Relaxed crystal structures

Mg2Fe3Ga (P63/mmc), relaxed in r2SCAN:
{"group": "P6_3/mmc", "cell": {"a": 5.023, "c": 8.303}, "sites": [["Mg", "4f", "1/3", "2/3", 0.0626], ["Fe", "6h", 0.8324, 0.6648, 0.25], ["Ga", "2a", 0, 0, 0]]}

CaFe6Ga6 (Immm), relaxed in r2SCAN:
{"group": "Immm", "cell": {"a": 5.047, "b": 8.564, "c": 8.669}, "sites": [["Ca", "2a", 0, 0, 0], ["Fe", "4h", 0, 0.2532, 0.5], ["Fe", "8k", 0.25, 0.25, 0.25], ["Ga", "4g", 0, 0.3265, 0], ["Ga", "4i", 0, 0, 0.3432], ["Ga", "4j", 0.5, 0, 0.1833]]}
